Relaxed crystal structures

KAgBi2O4 (C2/m), relaxed in HSE06:
{"group": "C2/m", "cell": {"a": 14.131, "b": 3.482, "c": 6.791, "beta": 99.29}, "sites": [["K", "2a", 0, 0, 0], ["Ag", "2d", 0, 0.5, 0.5], ["Bi", "4i", 0.2051, 0, 0.7819], ["O", "4i", 0.1928, 0, 0.0842], ["O", "4i", 0.4031, 0, 0.2402]]}

KMgBi (P4/nmm), relaxed in HSE06:
{"group": "P4/nmm", "origin": 2, "cell": {"a": 4.902, "c": 8.416}, "sites": [["Mg", "2a", 0.75, 0.25, 0], ["Bi", "2c", 0.25, 0.25, 0.2039], ["K", "2c", 0.25, 0.25, 0.6512]]}

KBiTe2 (R-3m), relaxed in HSE06:
{"group": "R-3m", "cell": {"a": 4.547, "c": 24.828}, "sites": [["K", "3a", 0, 0, 0], ["Bi", "3b", 0, 0, 0.5], ["Te", "6c", 0, 0, 0.2369]]}

K2LaBiTe4 (P2/m), relaxed in HSE06:
{"group": "P2/m", "cell": {"a": 8.046, "b": 4.628, "c": 8.643, "beta": 108.03}, "sites": [["Bi", "1a", 0, 0, 0], ["La", "1e", 0.5, 0.5, 0], ["K", "1f", 0, 0.5, 0.5], ["K", "1g", 0.5, 0, 0.5], ["Te", "2m", 0.7453, 0, 0.2152], ["Te", "2n", 0.2308, 0.5, 0.2125]]}

KBiTi2O6 (I4mm), relaxed in HSE06:
{"group": "I4mm", "cell": {"a": 5.384, "c": 9.355}, "sites": [["Bi", "2a", 0, 0, 0.085], ["K", "2a", 0, 0, 0.5186], ["Ti", "4b", 0, 0.5, 0.2763], ["O", "4b", 0, 0.5, -0.0422], ["O", "8c", 0.2404, 0.2404, 0.2207]]}

KLiBi2Te4 (R-3m), relaxed in HSE06:
{"group": "R-3m", "cell": {"a": 4.46, "c": 46.06}, "sites": [["K", "3a", 0, 0, 0], ["Li", "3b", 0, 0, 0.5], ["Bi", "6c", 0, 0, 0.2422], ["Te", "6c", 0, 0, 0.1306], ["Te", "6c", 0, 0, 0.3858]]}

K2BiScTe4 (R-3m), relaxed in HSE06:
{"group": "R-3m", "cell": {"a": 4.418, "c": 49.304}, "sites": [["Bi", "3a", 0, 0, 0], ["Sc", "3b", 0, 0, 0.5], ["K", "6c", 0, 0, 0.2476], ["Te", "6c", 0, 0, 0.135], ["Te", "6c", 0, 0, 0.3699]]}

KBa4Bi3O (I4/mcm), relaxed in HSE06:
{"group": "I4/mcm", "cell": {"a": 9.05, "c": 16.858}, "sites": [["K", "4c", 0, 0, 0], ["Ba", "16l", 0.154, 0.654, 0.1556], ["Bi", "4a", 0, 0, 0.25], ["Bi", "8h", 0.3805, 0.8805, 0], ["O", "4b", 0, 0.5, 0.25]]}

KSr2BiTe4 (P4/mmm), relaxed in r2SCAN:
{"group": "P4/mmm", "cell": {"a": 6.625, "c": 6.672}, "sites": [["Bi", "1a", 0, 0, 0], ["K", "1c", 0.5, 0.5, 0], ["Sr", "2e", 0, 0.5, 0.5], ["Te", "2f", 0, 0.5, 0], ["Te", "1b", 0, 0, 0.5], ["Te", "1d", 0.5, 0.5, 0.5]]}

KBiZn2Te4 (P-3m1), relaxed in HSE06:
{"group": "P-3m1", "cell": {"a": 4.433, "c": 15.604}, "sites": [["Bi", "1a", 0, 0, 0], ["K", "1b", 0, 0, 0.5], ["Zn", "2d", "1/3", "2/3", 0.2825], ["Te", "2d", "1/3", "2/3", 0.1126], ["Te", "2d", "1/3", "2/3", 0.659]]}

K2BiScTe4 (P2/m), relaxed in HSE06:
{"group": "P2/m", "cell": {"a": 7.718, "b": 4.418, "c": 8.563, "beta": 107.12}, "sites": [["Bi", "1a", 0, 0, 0], ["Sc", "1e", 0.5, 0.5, 0], ["K", "1f", 0, 0.5, 0.5], ["K", "1g", 0.5, 0, 0.5], ["Te", "2m", 0.7195, 0, 0.199], ["Te", "2n", 0.2513, 0.5, 0.2057]]}

K2BiScTe4 (P2/c), relaxed in HSE06:
{"group": "P2/c", "cell": {"a": 8.587, "b": 8.894, "c": 7.662, "beta": 107.49}, "sites": [["Bi", "2e", 0, 0.1282, 0.25], ["Sc", "2e", 0, 0.6207, 0.25], ["K", "2f", 0.5, 0.8768, 0.25], ["K", "2f", 0.5, 0.3761, 0.25], ["Te", "4g", 0.205, 0.1382, 0.9754], ["Te", "4g", 0.1996, 0.6148, 0.9914]]}
